Relaxed structures from a DFT study of C at the Σ7 (0001) twist grain boundary in hcp Ru

They can include metastable forms and reference structures, such as a clean host or a free molecule. Learned potentials proposed many of the starting structures, and made any amorphous part.

A periodic cell (CRu252), relaxed in r2SCAN with the first 42 atoms held:
253
Lattice="12.3917 0 0 -6.1959 10.7316 0 0 0 25.8435" pbc="T T T"
Ru 8.261 0 1.094
Ru 2.065 3.577 1.094
Ru -4.131 7.154 1.094
Ru 5.596 0.525 1.155
Ru 2.943 1.006 1.155
Ru 0.365 1.547 1.186
Ru 10.049 2.046 1.155
Ru 7.354 2.487 1.186
Ru 4.674 3.119 1.186
Ru -0.6 4.102 1.155
Ru 9.139 4.584 1.155
Ru 6.561 5.124 1.186
Ru 3.853 5.623 1.155
Ru 1.158 6.065 1.186
Ru -1.523 6.697 1.186
Ru 5.596 7.679 1.155
Ru 2.943 8.161 1.155
Ru 0.365 8.702 1.186
Ru -2.343 9.2 1.155
Ru -5.039 9.642 1.186
Ru 4.674 10.274 1.186
Ru 4.131 0 24.749
Ru 6.796 0.525 24.688
Ru 9.449 1.006 24.688
Ru -0.365 1.547 24.658
Ru 2.343 2.046 24.688
Ru 5.038 2.487 24.658
Ru 7.718 3.119 24.658
Ru -2.065 3.577 24.749
Ru 0.6 4.102 24.688
Ru 3.253 4.584 24.688
Ru 5.831 5.124 24.658
Ru 8.539 5.623 24.688
Ru -1.158 6.065 24.658
Ru 1.522 6.697 24.658
Ru 4.131 7.154 24.749
Ru 6.796 7.679 24.688
Ru -2.943 8.161 24.688
Ru -0.365 8.702 24.658
Ru 2.343 9.2 24.688
Ru 5.038 9.642 24.658
Ru -4.674 10.274 24.658
Ru 4.13 0.002 3.296
Ru 1.484 0.495 3.256
Ru 11.221 1.04 3.256
Ru 8.564 1.529 3.254
Ru 5.881 2.045 3.252
Ru 3.236 2.552 3.253
Ru 0.59 3.076 3.251
Ru -2.066 3.578 3.296
Ru 7.681 4.073 3.252
Ru 5.024 4.617 3.252
Ru 2.367 5.105 3.254
Ru -0.315 5.622 3.253
Ru -2.96 6.13 3.254
Ru 6.786 6.654 3.254
Ru 4.131 7.155 3.296
Ru 1.486 7.65 3.252
Ru -1.171 8.195 3.253
Ru -3.829 8.684 3.252
Ru 5.881 9.2 3.256
Ru 3.237 9.707 3.251
Ru 0.591 10.231 3.254
Ru 8.26 0.002 5.362
Ru 5.605 0.51 5.377
Ru 2.956 1.024 5.376
Ru 0.303 1.537 5.393
Ru 10.029 2.05 5.376
Ru 7.373 2.55 5.388
Ru 4.718 3.074 5.388
Ru 2.067 3.58 5.362
Ru -0.593 4.09 5.379
Ru 9.149 4.601 5.377
Ru 6.499 5.111 5.388
Ru 3.834 5.625 5.377
Ru 1.177 6.128 5.386
Ru -1.478 6.651 5.387
Ru -4.13 7.154 5.362
Ru 5.605 7.662 5.376
Ru 2.952 8.174 5.379
Ru 0.303 8.688 5.387
Ru -2.357 9.203 5.379
Ru -5.016 9.703 5.393
Ru 4.715 10.227 5.392
Ru 1.485 0.51 7.517
Ru 11.208 1.035 7.517
Ru 8.554 1.537 7.531
Ru 5.894 2.046 7.524
Ru 3.247 2.558 7.531
Ru 0.591 3.08 7.511
Ru 7.674 4.085 7.524
Ru 5.018 4.606 7.524
Ru 2.361 5.11 7.539
Ru -0.305 5.624 7.526
Ru -2.953 6.134 7.538
Ru 6.785 6.643 7.531
Ru 1.479 7.658 7.526
Ru -1.175 8.187 7.526
Ru -3.827 8.681 7.51
Ru 5.892 9.193 7.517
Ru 3.233 9.707 7.51
Ru 0.59 10.224 7.539
Ru 4.133 0.006 7.55
Ru 10.321 3.58 7.55
Ru 4.131 7.152 7.55
Ru 8.267 -0.001 9.615
Ru 0.325 1.607 9.645
Ru 2.06 3.575 9.615
Ru -4.131 7.163 9.615
Ru -4.968 9.65 9.644
Ru 4.643 10.213 9.644
Ru 5.607 0.505 9.661
Ru 2.981 1.039 9.654
Ru 10.004 2.065 9.654
Ru 7.362 2.54 9.66
Ru 4.713 3.089 9.66
Ru -0.591 4.08 9.662
Ru 9.153 4.606 9.661
Ru 6.513 5.109 9.66
Ru 3.828 5.626 9.661
Ru 1.167 6.115 9.659
Ru -1.485 6.666 9.659
Ru 5.603 7.634 9.654
Ru 2.961 8.184 9.662
Ru 0.318 8.688 9.659
Ru -2.369 9.207 9.662
C 0 0.002 10.892
Ru 5.832 2.04 11.735
Ru 7.712 4.035 11.734
Ru 5.043 4.665 11.735
Ru -0.368 5.616 11.731
Ru 1.518 7.61 11.73
Ru -1.152 8.246 11.731
Ru 8.52 1.532 11.759
Ru 3.26 2.589 11.759
Ru 0.605 3.12 11.778
Ru -2.069 3.604 11.812
Ru 2.335 5.104 11.764
Ru -2.945 6.16 11.764
Ru 6.805 6.617 11.759
Ru 4.111 7.141 11.812
Ru -3.801 8.65 11.778
Ru 3.194 9.7 11.778
Ru 0.609 10.206 11.764
Ru -2.042 10.725 11.813
Ru 1.629 0.484 11.877
Ru 11.159 1.173 11.877
Ru 5.797 9.083 11.879
Ru 8.259 0.005 14.022
Ru 2.072 3.573 14.022
Ru 8.255 7.147 14.022
Ru 3.848 1.532 14.079
Ru 6.559 2.026 14.11
Ru 9.139 2.563 14.079
Ru -0.607 3.037 14.075
Ru 4.673 4.034 14.11
Ru 7.353 4.662 14.11
Ru -2.342 5.107 14.078
Ru 0.363 5.601 14.111
Ru 2.942 6.146 14.078
Ru 5.599 6.628 14.079
Ru -1.524 7.612 14.11
Ru 1.16 8.24 14.111
Ru 3.865 8.683 14.075
Ru -3.259 9.733 14.076
Ru -0.6 10.201 14.078
Ru 10.861 0.459 14.177
Ru 1.165 1.091 14.178
Ru 6.561 9.171 14.178
Ru 6.785 0.497 16.183
Ru 9.422 1.025 16.198
Ru -0.321 1.538 16.215
Ru 2.375 2.056 16.199
Ru 5.026 2.536 16.179
Ru 7.681 3.081 16.179
Ru -2.064 3.575 16.222
Ru 0.591 4.075 16.186
Ru 3.236 4.603 16.183
Ru 5.881 5.108 16.18
Ru 8.566 5.624 16.182
Ru -1.171 6.113 16.177
Ru 1.486 6.657 16.177
Ru 4.13 7.153 16.222
Ru 6.791 7.643 16.199
Ru -2.959 8.178 16.185
Ru -0.315 8.686 16.177
Ru 2.368 9.203 16.185
Ru 5.022 9.681 16.214
Ru -4.702 10.237 16.214
Ru -2.066 10.728 16.222
Ru 10.909 0.502 18.333
Ru 1.177 1.028 18.333
Ru 3.837 1.528 18.31
Ru 6.496 2.042 18.317
Ru 9.147 2.555 18.31
Ru -0.594 3.071 18.315
Ru 2.065 3.58 18.295
Ru 4.716 4.08 18.317
Ru 7.372 4.602 18.317
Ru -2.362 5.107 18.307
Ru 0.3 5.619 18.317
Ru 2.951 6.129 18.307
Ru 5.601 6.64 18.311
Ru -4.127 7.149 18.295
Ru -1.479 7.657 18.317
Ru 1.176 8.179 18.317
Ru 3.829 8.679 18.314
Ru 6.498 9.193 18.333
Ru -3.239 9.705 18.314
Ru -0.592 10.219 18.308
Ru 2.06 10.727 18.295
Ru 6.786 0.508 20.466
Ru 9.436 1.023 20.468
Ru -0.303 1.534 20.461
Ru 2.364 2.046 20.468
Ru 5.019 2.548 20.456
Ru 7.674 3.071 20.456
Ru 10.325 3.576 20.484
Ru 0.591 4.086 20.468
Ru 3.243 4.599 20.467
Ru 5.894 5.109 20.456
Ru 8.557 5.621 20.467
Ru -1.177 6.126 20.455
Ru 1.478 6.647 20.455
Ru 4.13 7.152 20.485
Ru 6.787 7.659 20.467
Ru -2.952 8.175 20.469
Ru -0.301 8.686 20.455
Ru 2.36 9.198 20.469
Ru 5.017 9.701 20.461
Ru -4.715 10.225 20.461
Ru -2.065 10.73 20.485
Ru 2.065 3.576 22.549
Ru 8.261 7.152 22.549
Ru 2.064 10.73 22.549
Ru 10.905 0.493 22.592
Ru 1.17 1.038 22.592
Ru 3.827 1.526 22.591
Ru 6.509 2.042 22.591
Ru 9.154 2.55 22.591
Ru -0.593 3.075 22.59
Ru 4.709 4.071 22.591
Ru 7.366 4.615 22.591
Ru -2.369 5.103 22.59
Ru 0.313 5.62 22.591
Ru 2.958 6.127 22.59
Ru 5.604 6.651 22.591
Ru -1.486 7.647 22.591
Ru 1.169 8.192 22.591
Ru 3.826 8.679 22.59
Ru 6.51 9.196 22.592
Ru -3.236 9.705 22.591
Ru -0.592 10.229 22.59

A periodic cell (CRu252), relaxed in r2SCAN with the first 42 atoms held:
253
Lattice="12.3917 0 0 -6.1959 10.7316 0 0 0 25.8435" pbc="T T T"
Ru 8.261 0 1.094
Ru 2.065 3.577 1.094
Ru -4.131 7.154 1.094
Ru 5.596 0.525 1.155
Ru 2.943 1.006 1.155
Ru 0.365 1.547 1.186
Ru 10.049 2.046 1.155
Ru 7.354 2.487 1.186
Ru 4.674 3.119 1.186
Ru -0.6 4.102 1.155
Ru 9.139 4.584 1.155
Ru 6.561 5.124 1.186
Ru 3.853 5.623 1.155
Ru 1.158 6.065 1.186
Ru -1.523 6.697 1.186
Ru 5.596 7.679 1.155
Ru 2.943 8.161 1.155
Ru 0.365 8.702 1.186
Ru -2.343 9.2 1.155
Ru -5.039 9.642 1.186
Ru 4.674 10.274 1.186
Ru 4.131 0 24.749
Ru 6.796 0.525 24.688
Ru 9.449 1.006 24.688
Ru -0.365 1.547 24.658
Ru 2.343 2.046 24.688
Ru 5.038 2.487 24.658
Ru 7.718 3.119 24.658
Ru -2.065 3.577 24.749
Ru 0.6 4.102 24.688
Ru 3.253 4.584 24.688
Ru 5.831 5.124 24.658
Ru 8.539 5.623 24.688
Ru -1.158 6.065 24.658
Ru 1.522 6.697 24.658
Ru 4.131 7.154 24.749
Ru 6.796 7.679 24.688
Ru -2.943 8.161 24.688
Ru -0.365 8.702 24.658
Ru 2.343 9.2 24.688
Ru 5.038 9.642 24.658
Ru -4.674 10.274 24.658
Ru 11.222 1.041 3.25
Ru 4.131 0.001 3.294
Ru 1.487 0.497 3.257
Ru 8.565 1.528 3.254
Ru 5.883 2.045 3.252
Ru 3.237 2.552 3.255
Ru 0.593 3.076 3.256
Ru -2.064 3.578 3.295
Ru 7.684 4.072 3.251
Ru 5.026 4.618 3.253
Ru 2.369 5.105 3.252
Ru -0.314 5.622 3.253
Ru -2.96 6.13 3.253
Ru 6.788 6.653 3.254
Ru 4.132 7.155 3.296
Ru 1.487 7.649 3.252
Ru -1.17 8.195 3.253
Ru -3.827 8.682 3.253
Ru 5.884 9.198 3.253
Ru 3.238 9.707 3.253
Ru 0.593 10.231 3.254
Ru 8.265 0.001 5.36
Ru 5.612 0.51 5.377
Ru 2.957 1.021 5.379
Ru 0.304 1.535 5.389
Ru 10.032 2.048 5.378
Ru 7.378 2.551 5.386
Ru 4.724 3.075 5.382
Ru 2.07 3.581 5.364
Ru -0.589 4.09 5.373
Ru 9.152 4.6 5.376
Ru 6.502 5.112 5.386
Ru 3.839 5.627 5.378
Ru 1.18 6.13 5.387
Ru -1.476 6.651 5.385
Ru -4.127 7.155 5.36
Ru 5.608 7.664 5.376
Ru 2.956 8.179 5.377
Ru 0.308 8.689 5.388
Ru -2.356 9.2 5.381
Ru -5.016 9.702 5.384
Ru 4.72 10.225 5.389
Ru 1.48 0.499 7.52
Ru 11.208 1.025 7.493
Ru 8.564 1.534 7.539
Ru 5.904 2.047 7.516
Ru 3.258 2.559 7.521
Ru 0.587 3.078 7.525
Ru -2.064 3.583 7.548
Ru 7.679 4.085 7.524
Ru 5.026 4.609 7.519
Ru 2.367 5.119 7.508
Ru -0.3 5.628 7.521
Ru -2.949 6.133 7.535
Ru 6.79 6.647 7.535
Ru 1.483 7.663 7.527
Ru -1.172 8.184 7.527
Ru -3.832 8.683 7.53
Ru 5.899 9.197 7.521
Ru 3.25 9.71 7.54
Ru 0.598 10.226 7.538
Ru -2.051 10.727 7.521
Ru 4.136 7.156 7.556
Ru 8.271 0.002 9.619
Ru 3.017 0.981 9.641
Ru 0.253 1.524 9.636
Ru 4.737 3.092 9.643
Ru 2.085 3.629 9.597
Ru -0.607 4.107 9.649
Ru -4.122 7.15 9.615
Ru 5.604 0.501 9.659
Ru 10.04 2.049 9.663
Ru 7.377 2.542 9.66
Ru 9.155 4.603 9.662
Ru 6.518 5.119 9.659
Ru 3.825 5.627 9.665
Ru 1.184 6.113 9.664
Ru -1.483 6.664 9.656
Ru 5.611 7.655 9.661
Ru 2.966 8.182 9.661
Ru 0.324 8.696 9.66
Ru -2.355 9.216 9.661
Ru -5.021 9.674 9.653
Ru 4.723 10.247 9.666
C 1.782 2.006 10.906
Ru 5.862 2.035 11.712
Ru 7.712 4.047 11.733
Ru 5.045 4.672 11.719
Ru -0.358 5.642 11.722
Ru 1.524 7.625 11.729
Ru -1.145 8.247 11.73
Ru -3.824 8.663 11.737
Ru 5.843 9.182 11.723
Ru 11.189 1.063 11.755
Ru 8.554 1.541 11.766
Ru -2.057 3.577 11.828
Ru 2.356 5.154 11.781
Ru -2.936 6.143 11.766
Ru 6.808 6.627 11.771
Ru 4.136 7.154 11.829
Ru 3.27 9.727 11.763
Ru 0.605 10.217 11.768
Ru 1.506 0.336 11.907
Ru 3.374 2.638 11.879
Ru 0.524 3.168 11.871
Ru -2.007 10.696 11.858
Ru 8.256 7.144 14.018
Ru 2.061 10.723 14.018
Ru 10.868 0.463 14.131
Ru 3.856 1.525 14.114
Ru 6.544 2.026 14.104
Ru 9.13 2.569 14.088
Ru -0.631 3.031 14.123
Ru 2.069 3.581 14.072
Ru 4.666 4.039 14.124
Ru 7.343 4.658 14.114
Ru -2.353 5.107 14.084
Ru 0.351 5.587 14.113
Ru 2.941 6.15 14.093
Ru 5.59 6.62 14.08
Ru -1.534 7.607 14.108
Ru 1.147 8.232 14.109
Ru 3.845 8.687 14.082
Ru 6.536 9.184 14.118
Ru -3.258 9.72 14.074
Ru -0.603 10.194 14.088
Ru 1.131 1.09 14.174
Ru 6.781 0.499 16.183
Ru 9.421 1.023 16.189
Ru -0.329 1.532 16.217
Ru 2.368 2.048 16.205
Ru 5.023 2.536 16.188
Ru 7.671 3.078 16.181
Ru 10.312 3.578 16.238
Ru 0.581 4.076 16.202
Ru 3.235 4.605 16.195
Ru 5.879 5.111 16.191
Ru 8.557 5.626 16.183
Ru -1.179 6.112 16.18
Ru 1.477 6.654 16.18
Ru 4.127 7.154 16.226
Ru 6.782 7.653 16.182
Ru -2.966 8.177 16.182
Ru -0.32 8.681 16.183
Ru 2.36 9.201 16.179
Ru 5.017 9.687 16.189
Ru -4.714 10.227 16.193
Ru -2.071 10.718 16.235
Ru 10.902 0.5 18.325
Ru 1.172 1.022 18.331
Ru 3.832 1.525 18.317
Ru 6.493 2.04 18.321
Ru 9.139 2.551 18.312
Ru -0.6 3.067 18.32
Ru 2.06 3.577 18.3
Ru 4.712 4.08 18.323
Ru 7.368 4.601 18.32
Ru -2.368 5.109 18.312
Ru 0.295 5.62 18.322
Ru 2.947 6.132 18.31
Ru 5.6 6.644 18.309
Ru 8.255 7.152 18.293
Ru -1.485 7.656 18.32
Ru 1.172 8.178 18.317
Ru 3.826 8.682 18.309
Ru 6.491 9.194 18.323
Ru -3.248 9.703 18.313
Ru -0.594 10.218 18.31
Ru 2.058 10.727 18.292
Ru 6.784 0.507 20.468
Ru 9.434 1.021 20.469
Ru -0.306 1.531 20.462
Ru 2.36 2.045 20.469
Ru 5.017 2.548 20.458
Ru 7.671 3.07 20.457
Ru 10.321 3.576 20.486
Ru 0.588 4.086 20.471
Ru 3.24 4.599 20.47
Ru 5.891 5.11 20.457
Ru 8.554 5.622 20.468
Ru -1.18 6.125 20.458
Ru 1.475 6.648 20.457
Ru 4.127 7.153 20.484
Ru 6.784 7.661 20.467
Ru -2.956 8.174 20.468
Ru -0.305 8.685 20.456
Ru 2.358 9.199 20.468
Ru 5.015 9.701 20.459
Ru -4.721 10.223 20.459
Ru -2.068 10.729 20.485
Ru 8.259 7.153 22.55
Ru 2.062 10.73 22.55
Ru 10.903 0.493 22.592
Ru 1.169 1.038 22.593
Ru 3.825 1.525 22.59
Ru 6.508 2.042 22.591
Ru 9.152 2.55 22.592
Ru -0.595 3.075 22.591
Ru 2.063 3.576 22.551
Ru 4.708 4.07 22.591
Ru 7.364 4.615 22.592
Ru -2.371 5.103 22.591
Ru 0.312 5.62 22.592
Ru 2.957 6.128 22.591
Ru 5.602 6.652 22.59
Ru -1.487 7.648 22.592
Ru 1.168 8.192 22.591
Ru 3.825 8.679 22.591
Ru 6.508 9.196 22.592
Ru -3.239 9.704 22.59
Ru -0.594 10.229 22.59

A periodic cell (CRu252), relaxed in r2SCAN with the first 42 atoms held:
253
Lattice="12.3917 0 0 -6.1959 10.7316 0 0 0 25.8435" pbc="T T T"
Ru 8.261 0 1.094
Ru 2.065 3.577 1.094
Ru -4.131 7.154 1.094
Ru 5.596 0.525 1.155
Ru 2.943 1.006 1.155
Ru 0.365 1.547 1.186
Ru 10.049 2.046 1.155
Ru 7.354 2.487 1.186
Ru 4.674 3.119 1.186
Ru -0.6 4.102 1.155
Ru 9.139 4.584 1.155
Ru 6.561 5.124 1.186
Ru 3.853 5.623 1.155
Ru 1.158 6.065 1.186
Ru -1.523 6.697 1.186
Ru 5.596 7.679 1.155
Ru 2.943 8.161 1.155
Ru 0.365 8.702 1.186
Ru -2.343 9.2 1.155
Ru -5.039 9.642 1.186
Ru 4.674 10.274 1.186
Ru 4.131 0 24.749
Ru 6.796 0.525 24.688
Ru 9.449 1.006 24.688
Ru -0.365 1.547 24.658
Ru 2.343 2.046 24.688
Ru 5.038 2.487 24.658
Ru 7.718 3.119 24.658
Ru -2.065 3.577 24.749
Ru 0.6 4.102 24.688
Ru 3.253 4.584 24.688
Ru 5.831 5.124 24.658
Ru 8.539 5.623 24.688
Ru -1.158 6.065 24.658
Ru 1.522 6.697 24.658
Ru 4.131 7.154 24.749
Ru 6.796 7.679 24.688
Ru -2.943 8.161 24.688
Ru -0.365 8.702 24.658
Ru 2.343 9.2 24.688
Ru 5.038 9.642 24.658
Ru -4.674 10.274 24.658
Ru -0.317 5.614 3.25
Ru 1.484 0.489 3.25
Ru 11.219 1.035 3.255
Ru 8.563 1.521 3.252
Ru 5.879 2.037 3.252
Ru 3.236 2.546 3.253
Ru 0.588 3.069 3.258
Ru 10.327 3.571 3.3
Ru 7.681 4.066 3.253
Ru 5.024 4.611 3.252
Ru 2.366 5.098 3.253
Ru -2.962 6.122 3.254
Ru 6.785 6.648 3.253
Ru 4.129 7.147 3.295
Ru 1.484 7.643 3.251
Ru -1.173 8.189 3.253
Ru -3.829 8.675 3.254
Ru 5.879 9.192 3.252
Ru 3.236 9.699 3.252
Ru 0.589 10.225 3.254
Ru -2.067 10.726 3.296
Ru 5.602 0.495 5.378
Ru 2.954 1.009 5.378
Ru 0.303 1.517 5.39
Ru 10.027 2.032 5.381
Ru 7.369 2.535 5.386
Ru 4.716 3.058 5.387
Ru 2.068 3.565 5.359
Ru -0.592 4.077 5.383
Ru 9.145 4.588 5.377
Ru 6.495 5.096 5.386
Ru 3.833 5.611 5.375
Ru 1.178 6.115 5.385
Ru -1.482 6.639 5.387
Ru 8.26 7.143 5.359
Ru 5.604 7.649 5.375
Ru 2.95 8.162 5.376
Ru 0.3 8.675 5.386
Ru -2.363 9.189 5.377
Ru -5.018 9.69 5.387
Ru 4.716 10.211 5.387
Ru 2.062 10.716 5.36
Ru 1.482 0.482 7.508
Ru 11.213 0.999 7.516
Ru 8.544 1.505 7.506
Ru 5.892 2.022 7.528
Ru 3.245 2.535 7.531
Ru 0.598 3.047 7.521
Ru 10.315 3.562 7.54
Ru 7.666 4.062 7.516
Ru 5.014 4.583 7.525
Ru 2.363 5.09 7.53
Ru -0.305 5.617 7.494
Ru -2.96 6.115 7.53
Ru 6.785 6.623 7.532
Ru 1.475 7.637 7.526
Ru -1.183 8.161 7.527
Ru -3.837 8.666 7.54
Ru 5.893 9.171 7.518
Ru 3.238 9.683 7.528
Ru 0.588 10.197 7.537
Ru 4.128 7.132 7.551
Ru -2.069 10.715 7.558
Ru 0.359 1.467 9.65
Ru 9.956 1.994 9.643
Ru 2.086 3.558 9.606
Ru -0.581 4.123 9.629
Ru 9.129 4.587 9.65
Ru 8.258 7.128 9.62
Ru 4.703 10.171 9.636
Ru 2.063 10.711 9.616
Ru 5.607 0.468 9.66
Ru 2.95 0.999 9.677
Ru 7.373 2.501 9.659
Ru 4.709 3.052 9.664
Ru 6.5 5.082 9.657
Ru 3.826 5.604 9.661
Ru 1.161 6.082 9.663
Ru -1.488 6.626 9.665
Ru 5.607 7.616 9.651
Ru 2.953 8.146 9.66
Ru 0.31 8.656 9.661
Ru -2.367 9.18 9.662
Ru -5.023 9.673 9.662
C -0.921 2.569 10.886
Ru 5.844 1.99 11.728
Ru 7.681 4.004 11.721
Ru 5.03 4.633 11.734
Ru 1.519 7.566 11.735
Ru -1.161 8.204 11.732
Ru 5.842 9.128 11.712
Ru 3.242 9.682 11.742
Ru 1.557 0.386 11.768
Ru 11.214 0.876 11.822
Ru 8.487 1.493 11.8
Ru 3.267 2.548 11.763
Ru 2.343 5.078 11.762
Ru -0.347 5.635 11.762
Ru -2.955 6.106 11.755
Ru 6.801 6.589 11.769
Ru 4.135 7.137 11.827
Ru -3.851 8.661 11.763
Ru 0.61 10.163 11.772
Ru -2.066 10.704 11.824
Ru 0.725 3.046 11.862
Ru 10.21 3.649 11.947
Ru 8.259 0.023 14.031
Ru -4.132 7.177 14.019
Ru 1.146 1.142 14.114
Ru 3.862 1.553 14.085
Ru 6.56 2.064 14.116
Ru 9.131 2.59 14.087
Ru -0.594 3.083 14.14
Ru 2.084 3.611 14.058
Ru 4.68 4.07 14.121
Ru 7.36 4.698 14.108
Ru -2.335 5.157 14.111
Ru 0.359 5.643 14.128
Ru 2.948 6.18 14.075
Ru 5.603 6.659 14.081
Ru -1.515 7.646 14.125
Ru 1.16 8.273 14.106
Ru 3.869 8.718 14.073
Ru 6.543 9.229 14.109
Ru -3.255 9.753 14.073
Ru -0.591 10.237 14.08
Ru 10.882 0.516 14.191
Ru 4.13 0.023 16.222
Ru 6.792 0.529 16.182
Ru 9.422 1.052 16.221
Ru -0.306 1.563 16.212
Ru 2.376 2.074 16.187
Ru 5.027 2.563 16.184
Ru 7.684 3.112 16.187
Ru -2.066 3.604 16.241
Ru 0.602 4.112 16.2
Ru 3.247 4.635 16.198
Ru 5.888 5.138 16.18
Ru 8.566 5.655 16.189
Ru -1.161 6.148 16.201
Ru 1.494 6.687 16.186
Ru 4.134 7.183 16.221
Ru 6.792 7.686 16.175
Ru -2.96 8.208 16.183
Ru -0.309 8.716 16.181
Ru 2.374 9.227 16.182
Ru 5.028 9.714 16.196
Ru -4.706 10.263 16.186
Ru 8.258 0.013 18.299
Ru 10.913 0.524 18.332
Ru 1.182 1.045 18.324
Ru 3.839 1.548 18.312
Ru 6.499 2.064 18.32
Ru 9.147 2.577 18.319
Ru -0.59 3.092 18.323
Ru 2.072 3.596 18.297
Ru 4.722 4.102 18.32
Ru 7.375 4.626 18.325
Ru -2.36 5.132 18.314
Ru 0.306 5.643 18.326
Ru 2.957 6.154 18.311
Ru 5.607 6.667 18.305
Ru -4.13 7.176 18.292
Ru -1.477 7.683 18.321
Ru 1.18 8.202 18.32
Ru 3.835 8.703 18.312
Ru 6.502 9.217 18.321
Ru -3.242 9.729 18.308
Ru -0.591 10.243 18.308
Ru 4.132 0.012 20.484
Ru 6.787 0.522 20.468
Ru 9.438 1.035 20.472
Ru -0.299 1.546 20.459
Ru 2.365 2.058 20.468
Ru 5.02 2.562 20.458
Ru 7.675 3.086 20.458
Ru -2.064 3.591 20.488
Ru 0.594 4.1 20.469
Ru 3.246 4.613 20.469
Ru 5.896 5.124 20.457
Ru 8.559 5.638 20.468
Ru -1.175 6.141 20.459
Ru 1.482 6.663 20.46
Ru 4.133 7.167 20.484
Ru 6.788 7.676 20.467
Ru -2.952 8.19 20.469
Ru -0.3 8.701 20.457
Ru 2.363 9.212 20.469
Ru 5.021 9.715 20.458
Ru -4.715 10.238 20.461
Ru 8.26 0.006 22.551
Ru 10.906 0.5 22.593
Ru 1.171 1.045 22.592
Ru 3.828 1.533 22.591
Ru 6.51 2.049 22.592
Ru 9.155 2.557 22.59
Ru -0.592 3.082 22.592
Ru 2.066 3.583 22.55
Ru 4.711 4.077 22.591
Ru 7.367 4.622 22.592
Ru -2.369 5.111 22.591
Ru 0.315 5.626 22.593
Ru 2.96 6.135 22.591
Ru 5.605 6.659 22.591
Ru -4.131 7.161 22.55
Ru -1.486 7.655 22.592
Ru 1.17 8.199 22.592
Ru 3.827 8.687 22.591
Ru 6.511 9.203 22.593
Ru -3.236 9.712 22.59
Ru -0.592 10.236 22.591
